Relaxed structures from a DFT study of these cases:
- MoO2Cl2 adsorbed on a full inhibitor layer of ethanethiol (bound by EtSH → C2H5S* + ½ H2; 5.9 per nm²) on bare Mo(110)
- the reaction MoO2Cl2 → MoO2Cl2* (between the inhibitors) at a full inhibitor layer of ethanethiol (bound by EtSH → C2H5S* + ½ H2; 5.9 per nm²) on bare Mo(110)
- the reaction MoO2Cl2 → MoO2Cl* + Cl* at a full inhibitor layer of ethanethiol (bound by EtSH → C2H5S* + ½ H2; 5.9 per nm²) on bare Mo(110)
- the reaction [C2H5S]* + MoO2Cl2 → Cl* + [C2H5S]MoO2Cl* at a full inhibitor layer of ethanethiol (bound by EtSH → C2H5S* + ½ H2; 5.9 per nm²) on bare Mo(110)
- MoO2Cl2 adsorbed on a full inhibitor layer of ethanethiol (bound by EtSH → C2H5S* + ½ H2; 5.9 per nm²), less one molecule per cell, on bare Mo(110)
- the reaction MoO2Cl2 → MoO2Cl* + Cl* at a full inhibitor layer of ethanethiol (bound by EtSH → C2H5S* + ½ H2; 5.9 per nm²), less one molecule per cell, on bare Mo(110)
- the reaction MoO2Cl2 → MoO2Cl2* (between the inhibitors) at a full inhibitor layer of ethanethiol (bound by EtSH → C2H5S* + ½ H2; 5.9 per nm²), less one molecule per cell, on bare Mo(110)

They can include metastable forms and reference structures, such as a clean host or a free molecule. Learned potentials proposed many of the starting structures, and made any amorphous part.

A slab (C18Cl2H45Mo89O2S9), relaxed in r2SCAN+rVV10 with the first 44 atoms held:
165
Lattice="12.9631 0 0 -6.1003 11.8623 0 0 0 30" pbc="T T F"
Mo 6.482 0 6
Mo 9.15 0.539 6
Mo 11.819 1.078 6
Mo 1.525 1.618 6
Mo 4.194 2.157 6
Mo 6.863 2.696 6
Mo 9.532 3.235 6
Mo -0.762 3.774 6
Mo 1.906 4.314 6
Mo 4.575 4.853 6
Mo 7.244 5.392 6
Mo -3.05 5.931 6
Mo -0.381 6.47 6
Mo 2.288 7.01 6
Mo 4.957 7.549 6
Mo 7.625 8.088 6
Mo -2.669 8.627 6
Mo 0 9.166 6
Mo 2.669 9.706 6
Mo 5.338 10.245 6
Mo -4.957 10.784 6
Mo -2.288 11.323 6
Mo 0 0 8.223
Mo 2.669 0.539 8.223
Mo 5.338 1.078 8.223
Mo 8.007 1.618 8.223
Mo 10.676 2.157 8.223
Mo 0.381 2.696 8.223
Mo 3.05 3.235 8.223
Mo 5.719 3.774 8.223
Mo 8.388 4.314 8.223
Mo -1.906 4.853 8.223
Mo 0.763 5.392 8.223
Mo 3.431 5.931 8.223
Mo 6.1 6.47 8.223
Mo 8.769 7.01 8.223
Mo -1.525 7.549 8.223
Mo 1.144 8.088 8.223
Mo 3.813 8.627 8.223
Mo 6.482 9.166 8.223
Mo -3.813 9.706 8.223
Mo -1.144 10.245 8.223
Mo 1.525 10.784 8.223
Mo 4.194 11.323 8.223
Mo 9.14 0.55 10.447
Mo 11.845 1.063 10.432
Mo 4.568 4.861 10.448
Mo 7.243 5.409 10.432
Mo -0.402 6.494 10.441
Mo 2.268 7.031 10.445
Mo 7.644 8.066 10.406
Mo -2.664 8.677 10.413
Mo -0.016 9.19 10.426
Mo 2.676 9.676 10.431
Mo 5.324 10.222 10.425
Mo -4.993 10.766 10.419
Mo 6.496 0.009 10.451
Mo 1.526 1.622 10.539
Mo 4.199 2.17 10.453
Mo 6.893 2.695 10.498
Mo 9.537 3.222 10.464
Mo -0.741 3.792 10.472
Mo 1.904 4.317 10.455
Mo -3.04 5.917 10.464
Mo 4.945 7.545 10.45
Mo -2.289 11.345 10.503
Mo 8.837 7.059 12.527
Mo 6.512 9.124 12.541
Mo 4.156 11.326 12.535
Mo 2.603 0.442 12.585
Mo 10.706 2.152 12.591
Mo 5.743 3.852 12.571
Mo -1.903 4.821 12.631
Mo 3.503 5.953 12.595
Mo -1.482 7.551 12.581
Mo 1.193 8.109 12.605
Mo -3.795 9.675 12.642
Mo 1.497 10.781 12.559
Mo 5.339 1.161 12.732
Mo 0.36 2.594 12.736
Mo 0.816 5.39 12.668
Mo 6.164 6.462 12.681
Mo 3.809 8.657 12.739
Mo -1.128 10.237 12.689
Mo 6.762 11.751 12.7
Mo 7.963 1.593 12.772
Mo 3.179 3.238 12.779
Mo 8.419 4.345 12.766
O 3.688 1.582 13.918
S 9.391 2.892 14.442
S -0.873 6.138 14.403
S 5.368 10.176 14.355
S 6.746 0.092 14.471
Cl 1.461 3.938 14.54
S 7.797 6.139 14.498
S 0.768 1.021 14.599
S 4.597 5.107 14.573
S 2.461 7.753 14.623
S -2.453 9.605 14.686
Mo 4.688 2.85 15.179
H 8.117 8.21 15.604
H 2.704 9.931 15.566
H -3.521 11.566 15.641
H -3.407 7.238 15.692
H 4.903 7.191 15.663
H -0.644 2.505 15.794
H 10.805 3.973 15.95
C 8.484 7.217 15.867
C -2.667 10.958 15.936
H -1.782 11.588 15.876
H 11.771 0.841 15.963
C -0.32 1.489 16.016
C 2.539 8.954 16.015
C 9.804 3.584 16.127
C 4.946 6.175 16.058
C 5.951 10.031 16.149
H 6.933 10.508 16.103
C 7.374 0.371 16.211
H 7.771 1.378 16.172
H 9.106 4.41 16.238
H 5.961 5.924 16.34
C -1.041 6.315 16.252
H 6.097 8.959 16.282
H 0.42 9.182 16.304
H 2.094 11.525 16.303
O 3.517 2.57 16.391
H -0.922 7.386 16.415
H -2.069 6.042 16.487
Cl 6.527 3.467 16.571
H 3.428 8.666 16.577
H 0.972 5.686 16.729
H 4.28 11.279 16.774
H -0.227 4.42 16.932
H 2.958 6.171 16.893
C 1.304 8.897 16.882
C -0.051 5.491 17.044
H 10.237 1.688 17.095
C 3.976 5.915 17.186
C 5.048 10.639 17.215
C 6.362 0.226 17.322
H 5.568 0.969 17.251
C 0.441 1.415 17.323
H 1.321 2.061 17.29
C 9.763 2.644 17.311
C 8.142 6.827 17.292
H 1.155 7.891 17.276
C -2.855 10.37 17.319
H -3.79 9.807 17.383
H -0.183 11.097 17.354
H 0.793 0.4 17.525
H 3.996 4.868 17.491
H 8.262 5.761 17.485
H 8.743 2.468 17.645
H 7.119 7.094 17.56
H -2.041 9.69 17.586
H 1.398 9.576 17.733
H 4.534 9.874 17.796
H 5.626 11.251 17.908
H 8.812 7.368 17.968
H 10.314 3.105 18.138
H -0.141 5.739 18.106
H 4.248 6.526 18.054
H -2.888 11.17 18.064
H -0.198 1.727 18.155
H 6.874 0.398 18.275

A slab (C16ClH40Mo88S8), relaxed in r2SCAN+rVV10 with the first 44 atoms held:
153
Lattice="12.9631 0 0 -6.1003 11.8623 0 0 0 30" pbc="T T F"
Mo 6.482 0 6
Mo 9.15 0.539 6
Mo 11.819 1.078 6
Mo 1.525 1.618 6
Mo 4.194 2.157 6
Mo 6.863 2.696 6
Mo 9.532 3.235 6
Mo -0.762 3.774 6
Mo 1.906 4.314 6
Mo 4.575 4.853 6
Mo 7.244 5.392 6
Mo -3.05 5.931 6
Mo -0.381 6.47 6
Mo 2.288 7.01 6
Mo 4.957 7.549 6
Mo 7.625 8.088 6
Mo -2.669 8.627 6
Mo 0 9.166 6
Mo 2.669 9.706 6
Mo 5.338 10.245 6
Mo -4.957 10.784 6
Mo -2.288 11.323 6
Mo 0 0 8.223
Mo 2.669 0.539 8.223
Mo 5.338 1.078 8.223
Mo 8.007 1.618 8.223
Mo 10.676 2.157 8.223
Mo 0.381 2.696 8.223
Mo 3.05 3.235 8.223
Mo 5.719 3.774 8.223
Mo 8.388 4.314 8.223
Mo -1.906 4.853 8.223
Mo 0.763 5.392 8.223
Mo 3.431 5.931 8.223
Mo 6.1 6.47 8.223
Mo 8.769 7.01 8.223
Mo -1.525 7.549 8.223
Mo 1.144 8.088 8.223
Mo 3.813 8.627 8.223
Mo 6.482 9.166 8.223
Mo -3.813 9.706 8.223
Mo -1.144 10.245 8.223
Mo 1.525 10.784 8.223
Mo 4.194 11.323 8.223
Mo 9.13 0.554 10.441
Mo 4.182 2.159 10.405
Mo 1.92 4.311 10.437
Mo 4.597 4.837 10.414
Mo 7.244 5.4 10.428
Mo -0.398 6.485 10.448
Mo 7.656 8.069 10.408
Mo -2.666 8.67 10.434
Mo 2.692 9.679 10.417
Mo 5.332 10.239 10.426
Mo -4.978 10.797 10.443
Mo 0.38 11.86 10.446
Mo 11.836 1.089 10.47
Mo 1.509 1.617 10.508
Mo 6.881 2.705 10.501
Mo 9.528 3.214 10.471
Mo -0.751 3.798 10.472
Mo 9.909 5.917 10.481
Mo 2.288 7.01 10.492
Mo 4.943 7.544 10.454
Mo 0.004 9.175 10.464
Mo -2.292 11.321 10.481
Mo 6.542 9.134 12.526
Mo 1.523 10.768 12.548
Mo 4.146 11.323 12.547
Mo 2.649 0.555 12.605
Mo 5.254 1.127 12.581
Mo 10.672 2.163 12.62
Mo 3.107 3.334 12.56
Mo 5.662 3.767 12.575
Mo -1.918 4.79 12.638
Mo 6.1 6.439 12.593
Mo 8.803 7.022 12.58
Mo -1.481 7.548 12.567
Mo 1.212 8.119 12.621
Mo -3.775 9.668 12.631
Mo 0.407 2.642 12.74
Mo 0.749 5.385 12.681
Mo 3.502 6 12.652
Mo 3.859 8.675 12.749
Mo 6.771 11.768 12.714
Mo 7.918 1.577 12.789
Mo 8.389 4.309 12.763
Mo -1.139 10.277 12.787
S 5.386 10.182 14.316
S 0.363 11.851 14.325
S -0.84 6.139 14.379
S 0.978 1.047 14.503
S 9.202 2.786 14.462
S 7.556 5.941 14.466
S 2.815 7.355 14.53
Cl 1.753 4.01 14.558
S -2.516 9.441 14.71
H 8.211 7.907 15.661
H -2.386 11.618 15.804
H -0.251 2.536 15.881
C 8.272 6.851 15.935
H 4.752 7.551 15.895
H 1.86 9.921 15.86
H -3.983 10.895 15.915
H 9.329 6.579 15.98
C -2.918 10.691 16.029
C 0.173 1.559 16.112
H 4.076 5.17 16.105
H 0.169 9.508 16.089
C 5.75 10.173 16.148
C 8.865 3.282 16.226
C -0.535 6.483 16.172
H 0.464 6.928 16.193
C 3.725 7.292 16.155
H 6.701 10.703 16.226
C 0.581 11.621 16.159
H 12.315 0.867 16.285
H 7.777 3.288 16.31
H 9.223 4.31 16.275
H 7.466 0.463 16.438
H -1.268 7.254 16.424
H 5.918 9.131 16.421
C 0.961 10.182 16.424
H 4.311 11.741 16.427
H 5.745 0.057 16.633
H 0.141 4.537 16.822
C 3.644 5.915 16.778
H 3.295 8.066 16.796
H -1.608 4.76 16.915
C 4.635 10.827 16.929
H 2.011 2.243 17.014
H 2.612 5.627 16.986
H 3.767 10.173 17.002
H 10.614 2.345 17.078
C -0.646 5.256 17.05
H 6.463 6.794 17.113
C 7.519 6.54 17.211
H 9.136 1.399 17.267
C 1.153 1.615 17.263
C 9.54 2.411 17.259
C -2.604 10.133 17.403
H 1.525 0.623 17.523
H 7.581 5.483 17.473
H -1.544 9.892 17.508
H 1.143 10.017 17.491
H -3.17 9.215 17.584
H 4.2 5.894 17.72
H 4.959 11.084 17.942
H 7.931 7.121 18.042
H 0.666 2.037 18.148
H -0.555 5.542 18.103
H -2.864 10.85 18.187
H 9.391 2.837 18.256

A molecule (C2ClH5MoO2S), relaxed in r2SCAN+rVV10:
12
C2ClH5MoO2S
C -0.954 1.232 0.891
C 0.277 1.138 0.014
S -0.058 0.219 -1.553
H -0.719 1.817 1.783
H -1.773 1.722 0.365
H -1.283 0.244 1.209
H 0.614 2.118 -0.327
H 1.113 0.669 0.532
Mo 0.477 -1.899 -0.858
O -0.296 -2.969 -1.901
O -0.123 -2.078 0.71
Cl 2.724 -2.211 -0.865

A slab (C16Cl2H40Mo89O2S8), relaxed in r2SCAN+rVV10 with the first 44 atoms held:
157
Lattice="12.9631 0 0 -6.1003 11.8623 0 0 0 27.5" pbc="T T F"
Mo 6.482 0 6
Mo 9.15 0.539 6
Mo 11.819 1.078 6
Mo 1.525 1.618 6
Mo 4.194 2.157 6
Mo 6.863 2.696 6
Mo 9.532 3.235 6
Mo -0.762 3.774 6
Mo 1.906 4.314 6
Mo 4.575 4.853 6
Mo 7.244 5.392 6
Mo -3.05 5.931 6
Mo -0.381 6.47 6
Mo 2.288 7.01 6
Mo 4.957 7.549 6
Mo 7.625 8.088 6
Mo -2.669 8.627 6
Mo 0 9.166 6
Mo 2.669 9.706 6
Mo 5.338 10.245 6
Mo -4.957 10.784 6
Mo -2.288 11.323 6
Mo 0 0 8.223
Mo 2.669 0.539 8.223
Mo 5.338 1.078 8.223
Mo 8.007 1.618 8.223
Mo 10.676 2.157 8.223
Mo 0.381 2.696 8.223
Mo 3.05 3.235 8.223
Mo 5.719 3.774 8.223
Mo 8.388 4.314 8.223
Mo -1.906 4.853 8.223
Mo 0.763 5.392 8.223
Mo 3.431 5.931 8.223
Mo 6.1 6.47 8.223
Mo 8.769 7.01 8.223
Mo -1.525 7.549 8.223
Mo 1.144 8.088 8.223
Mo 3.813 8.627 8.223
Mo 6.482 9.166 8.223
Mo -3.813 9.706 8.223
Mo -1.144 10.245 8.223
Mo 1.525 10.784 8.223
Mo 4.194 11.323 8.223
Mo 6.482 0.007 10.441
Mo 9.134 0.548 10.429
Mo 11.831 1.051 10.441
Mo 4.167 2.166 10.439
Mo -0.781 3.787 10.432
Mo 4.573 4.835 10.446
Mo 7.222 5.389 10.446
Mo -0.365 6.452 10.437
Mo 2.293 7.036 10.446
Mo 7.649 8.071 10.418
Mo -0.017 9.182 10.432
Mo 2.692 9.687 10.439
Mo -2.272 11.304 10.42
Mo 1.513 1.613 10.457
Mo 6.888 2.694 10.46
Mo 9.528 3.229 10.463
Mo 1.916 4.331 10.504
Mo 9.9 5.908 10.495
Mo 4.932 7.548 10.497
Mo -2.655 8.623 10.456
Mo 5.344 10.246 10.465
Mo -4.963 10.78 10.456
Mo 2.676 0.498 12.55
Mo 5.297 1.064 12.583
Mo 10.613 2.142 12.58
Mo 0.337 2.724 12.569
Mo 5.664 3.741 12.575
Mo -1.827 4.918 12.646
Mo 0.722 5.379 12.619
Mo 6.121 6.494 12.609
Mo 8.771 7.023 12.6
Mo 1.159 8.102 12.56
Mo 6.548 9.169 12.578
Mo -3.815 9.679 12.626
Mo -1.129 10.244 12.644
Mo 1.514 10.765 12.575
Mo 4.17 11.369 12.576
Mo 7.956 1.594 12.654
Mo -1.534 7.534 12.652
Mo -0.004 0.01 12.786
Mo 2.953 3.149 12.776
Mo 8.332 4.292 12.811
Mo 3.473 5.909 12.755
Mo 3.882 8.683 12.769
S 1.457 1.524 14.341
S 5.462 10.349 14.347
S 6.713 0.211 14.389
S 10.062 3.594 14.388
S 4.268 4.351 14.409
S 2.482 7.39 14.387
S 7.583 5.966 14.492
S -2.218 8.973 14.474
H 0.215 6.024 15.612
H 1.57 4.904 15.723
H -0.227 9.339 15.725
H 9.344 0.348 15.766
H 3.733 0.601 15.809
H 9.493 6.434 15.839
H 8.301 7.736 15.925
C 8.435 6.655 15.99
H 11.538 1.751 16.096
C 2.083 6.963 16.147
C -1.27 9.309 16.054
H 2.543 10.626 16.06
C 7.232 0.39 16.174
C 1.796 1.479 16.169
H -0.593 3.301 16.184
H 6.366 3.446 16.18
C 10.223 3.452 16.225
C 4.504 4.499 16.235
C 1.123 5.793 16.179
H 5.587 8.096 16.188
C 5.711 10.243 16.178
H -3.626 11.301 16.232
H 6.792 10.311 16.299
C 2.856 0.441 16.445
H 7.189 1.457 16.391
H 2.113 2.493 16.425
H 4.944 5.488 16.376
H -1.574 10.302 16.385
C 2.511 11.673 16.374
H 4.974 2.416 16.538
C 11.513 2.739 16.562
H 9.339 2.903 16.558
H 10.187 4.466 16.626
H 3.028 6.758 16.649
H 1.644 7.869 16.571
H 4.076 8.91 16.624
H 5.241 11.126 16.614
H 0.857 1.254 16.672
C 5.416 3.397 16.718
H 3.518 4.469 16.702
H -1.293 7.258 16.726
C 5.161 8.948 16.727
H 0.367 11.741 16.764
C -1.527 8.255 17.106
H 0.838 5.557 17.208
H 7.966 5.009 17.325
C 7.888 6.097 17.285
H 6.842 6.374 17.423
H -2.566 8.274 17.433
H 2.804 11.734 17.427
H 3.163 0.482 17.494
H -1.347 2.619 17.643
H 5.608 3.503 17.789
H 5.414 8.851 17.787
O -4.64 9.277 17.819
H -0.898 8.444 17.981
H 8.447 6.519 18.123
O -5.714 11.749 18.693
Mo -4.857 10.345 19.134
Cl -2.813 10.858 20.039
Cl 7.017 9.245 20.814

A slab (C16Cl2H40Mo89O2S8), relaxed in r2SCAN+rVV10 with the first 44 atoms held:
157
Lattice="12.9631 0 0 -6.1003 11.8623 0 0 0 27.5" pbc="T T F"
Mo 6.482 0 6
Mo 9.15 0.539 6
Mo 11.819 1.078 6
Mo 1.525 1.618 6
Mo 4.194 2.157 6
Mo 6.863 2.696 6
Mo 9.532 3.235 6
Mo -0.762 3.774 6
Mo 1.906 4.314 6
Mo 4.575 4.853 6
Mo 7.244 5.392 6
Mo -3.05 5.931 6
Mo -0.381 6.47 6
Mo 2.288 7.01 6
Mo 4.957 7.549 6
Mo 7.625 8.088 6
Mo -2.669 8.627 6
Mo 0 9.166 6
Mo 2.669 9.706 6
Mo 5.338 10.245 6
Mo -4.957 10.784 6
Mo -2.288 11.323 6
Mo 0 0 8.223
Mo 2.669 0.539 8.223
Mo 5.338 1.078 8.223
Mo 8.007 1.618 8.223
Mo 10.676 2.157 8.223
Mo 0.381 2.696 8.223
Mo 3.05 3.235 8.223
Mo 5.719 3.774 8.223
Mo 8.388 4.314 8.223
Mo -1.906 4.853 8.223
Mo 0.763 5.392 8.223
Mo 3.431 5.931 8.223
Mo 6.1 6.47 8.223
Mo 8.769 7.01 8.223
Mo -1.525 7.549 8.223
Mo 1.144 8.088 8.223
Mo 3.813 8.627 8.223
Mo 6.482 9.166 8.223
Mo -3.813 9.706 8.223
Mo -1.144 10.245 8.223
Mo 1.525 10.784 8.223
Mo 4.194 11.323 8.223
Mo 6.483 0.005 10.439
Mo 9.134 0.554 10.435
Mo 11.846 1.061 10.434
Mo 4.169 2.17 10.432
Mo -0.788 3.792 10.424
Mo 4.577 4.838 10.445
Mo 7.226 5.403 10.448
Mo -0.361 6.453 10.433
Mo 7.65 8.073 10.423
Mo -0.023 9.177 10.439
Mo 2.694 9.684 10.432
Mo -2.273 11.301 10.423
Mo 1.516 1.618 10.452
Mo 6.895 2.693 10.467
Mo 9.518 3.218 10.452
Mo 1.917 4.326 10.509
Mo 9.907 5.913 10.49
Mo 2.293 7.034 10.452
Mo 4.934 7.547 10.502
Mo -2.656 8.629 10.464
Mo 5.347 10.247 10.46
Mo -4.962 10.784 10.451
Mo 2.669 0.504 12.544
Mo 4.18 11.352 12.55
Mo 5.285 1.076 12.557
Mo 10.661 2.168 12.572
Mo 0.306 2.736 12.599
Mo 5.657 3.761 12.562
Mo -1.863 4.907 12.593
Mo 0.706 5.373 12.61
Mo 6.134 6.496 12.619
Mo 8.784 7.014 12.635
Mo -1.529 7.532 12.649
Mo 1.165 8.087 12.568
Mo 6.547 9.168 12.578
Mo -3.804 9.687 12.62
Mo 1.535 10.756 12.555
Mo -1.108 10.258 12.701
Mo -0.004 0.009 12.771
Mo 7.93 1.56 12.751
Mo 2.961 3.157 12.765
Mo 8.363 4.326 12.782
Mo 3.464 5.919 12.761
Mo 3.889 8.688 12.77
S 1.455 1.544 14.332
S 5.479 10.394 14.342
S 6.553 0.06 14.357
S 9.284 2.784 14.397
S 4.28 4.355 14.408
S 2.503 7.408 14.399
S 7.63 5.931 14.507
S -2.248 8.945 14.47
H 0.316 5.941 15.592
H 1.695 4.856 15.694
H 3.702 0.654 15.823
H -0.344 9.372 15.815
H 8.653 7.549 15.939
H 2.913 11.476 15.863
H -1.261 2.776 16.047
H 9.47 5.976 16.013
H 6.375 3.305 16.078
H -1.871 4.425 16.064
C 8.501 6.476 16.056
C -1.379 9.191 16.112
C 6.949 0.129 16.181
C 1.756 1.514 16.165
C 9.558 2.907 16.222
C 4.563 4.44 16.232
C 1.225 5.724 16.162
C 2.149 6.922 16.153
H 1.877 10.098 16.184
C 5.677 10.406 16.181
H -3.649 11.345 16.229
H 5.55 8.269 16.325
H 6.754 10.474 16.333
H 7.115 1.184 16.398
H 2.056 2.531 16.427
H 5.047 5.406 16.392
C 2.823 0.485 16.453
H 4.954 2.332 16.456
C 10.952 3.43 16.496
H -1.233 7.079 16.515
C 2.062 11.139 16.461
H 5.197 11.319 16.538
H 0.807 1.279 16.649
H 9.417 1.897 16.612
H 8.774 3.557 16.612
H 3.11 6.734 16.632
H 1.688 7.798 16.614
H 4.02 9.102 16.63
H -1.804 10.095 16.55
C 5.445 3.286 16.65
H 3.592 4.432 16.73
H -0.044 11.655 16.712
C 5.098 9.15 16.788
C -1.51 8 17.032
H 0.934 5.465 17.185
C 7.732 6.17 17.321
H 7.497 5.108 17.419
H 6.801 6.736 17.363
H -2.527 7.904 17.406
H 3.121 0.527 17.504
O -4.534 9.275 17.478
H 2.328 11.178 17.522
H 11.127 3.487 17.574
H 5.675 3.347 17.718
H -0.847 8.127 17.892
H 5.296 9.12 17.863
H 8.324 6.47 18.188
O -5.545 11.573 18.788
Mo -4.654 10.133 18.951
Cl -2.539 10.523 19.763
Cl 7.38 8.767 20.535

A slab (C16H40Mo88S8), relaxed in r2SCAN+rVV10 with the first 44 atoms held:
152
Lattice="12.9631 0 0 -6.1003 11.8623 0 0 0 25" pbc="T T F"
Mo 6.482 0 6
Mo 9.15 0.539 6
Mo 11.819 1.078 6
Mo 1.525 1.618 6
Mo 4.194 2.157 6
Mo 6.863 2.696 6
Mo 9.532 3.235 6
Mo -0.762 3.774 6
Mo 1.906 4.314 6
Mo 4.575 4.853 6
Mo 7.244 5.392 6
Mo -3.05 5.931 6
Mo -0.381 6.47 6
Mo 2.288 7.01 6
Mo 4.957 7.549 6
Mo 7.625 8.088 6
Mo -2.669 8.627 6
Mo 0 9.166 6
Mo 2.669 9.706 6
Mo 5.338 10.245 6
Mo -4.957 10.784 6
Mo -2.288 11.323 6
Mo 0 0 8.223
Mo 2.669 0.539 8.223
Mo 5.338 1.078 8.223
Mo 8.007 1.618 8.223
Mo 10.676 2.157 8.223
Mo 0.381 2.696 8.223
Mo 3.05 3.235 8.223
Mo 5.719 3.774 8.223
Mo 8.388 4.314 8.223
Mo -1.906 4.853 8.223
Mo 0.763 5.392 8.223
Mo 3.431 5.931 8.223
Mo 6.1 6.47 8.223
Mo 8.769 7.01 8.223
Mo -1.525 7.549 8.223
Mo 1.144 8.088 8.223
Mo 3.813 8.627 8.223
Mo 6.482 9.166 8.223
Mo -3.813 9.706 8.223
Mo -1.144 10.245 8.223
Mo 1.525 10.784 8.223
Mo 4.194 11.323 8.223
Mo 6.485 0.008 10.442
Mo 9.138 0.553 10.443
Mo 11.848 1.061 10.434
Mo 4.173 2.167 10.439
Mo -0.786 3.793 10.425
Mo 4.575 4.836 10.447
Mo 7.222 5.4 10.44
Mo -0.364 6.454 10.437
Mo 7.648 8.071 10.418
Mo -0.022 9.177 10.436
Mo 2.69 9.688 10.434
Mo -2.275 11.305 10.426
Mo 1.517 1.616 10.452
Mo 6.893 2.693 10.469
Mo 9.516 3.224 10.457
Mo 1.917 4.327 10.509
Mo 9.91 5.916 10.485
Mo 2.292 7.034 10.45
Mo 4.929 7.549 10.497
Mo -2.657 8.626 10.463
Mo 5.346 10.247 10.459
Mo -4.961 10.782 10.455
Mo 2.678 0.507 12.552
Mo 5.289 1.069 12.573
Mo 10.673 2.167 12.571
Mo 0.318 2.737 12.604
Mo 5.666 3.767 12.57
Mo -1.858 4.907 12.598
Mo 0.708 5.376 12.612
Mo 6.132 6.491 12.614
Mo 8.77 7.003 12.615
Mo 1.164 8.093 12.563
Mo 6.55 9.165 12.579
Mo -3.809 9.679 12.622
Mo 1.525 10.762 12.564
Mo 4.186 11.35 12.554
Mo 7.94 1.571 12.748
Mo -1.54 7.525 12.652
Mo -1.113 10.255 12.665
Mo -0.001 0.007 12.775
Mo 2.965 3.162 12.762
Mo 8.374 4.329 12.765
Mo 3.463 5.92 12.766
Mo 3.884 8.687 12.76
S 1.427 1.511 14.334
S 6.623 0.12 14.38
S 9.302 2.803 14.387
S 4.266 4.352 14.408
S 2.493 7.421 14.397
S 5.502 10.375 14.353
S 7.564 5.953 14.535
S -2.225 8.976 14.466
H 1.381 5.033 15.739
H 0.144 6.286 15.722
H 9.396 6.815 15.838
H 8.031 7.93 15.785
H -0.275 9.216 15.823
H 3.087 11.666 15.78
H -2.403 4.935 15.94
H -1.332 3.541 16.023
C 8.316 6.889 15.959
H 3.5 0.547 16.132
H 5.499 8.107 16.146
C -1.33 9.382 16.058
H 2.113 10.252 16.13
C 7.121 0.245 16.182
C 1.542 1.426 16.192
C 9.537 3.053 16.205
H 6.316 3.388 16.178
C 4.442 4.42 16.247
C 1.051 5.951 16.236
C 2.122 7.019 16.171
C 5.776 10.241 16.193
H -1.495 10.447 16.222
H -3.902 11.233 16.196
H 6.862 10.257 16.305
H 7.263 1.308 16.375
H 4.934 2.329 16.44
C 10.717 3.974 16.438
C 2.274 11.296 16.41
H 0.527 1.235 16.546
H 1.855 2.42 16.519
H 4.872 5.403 16.452
C 2.523 0.342 16.578
H 9.698 2.058 16.626
H 8.599 3.459 16.585
H 3.061 6.714 16.633
H 1.793 7.957 16.624
H 4.07 9.011 16.648
H 5.351 11.142 16.641
C 5.357 3.302 16.694
H 3.444 4.362 16.684
C 5.156 8.969 16.727
H 0.173 11.749 16.77
H -1.67 7.482 17.034
C -1.807 8.549 17.228
H 0.798 5.716 17.275
C 7.847 6.371 17.302
H 6.76 6.409 17.385
H -2.865 8.725 17.431
H -2.101 4.154 17.508
H 8.164 5.341 17.468
H 2.583 11.337 17.46
H 2.633 0.279 17.664
H 5.526 3.343 17.775
H 5.423 8.816 17.777
H 8.266 6.983 18.107
H -1.242 8.802 18.131
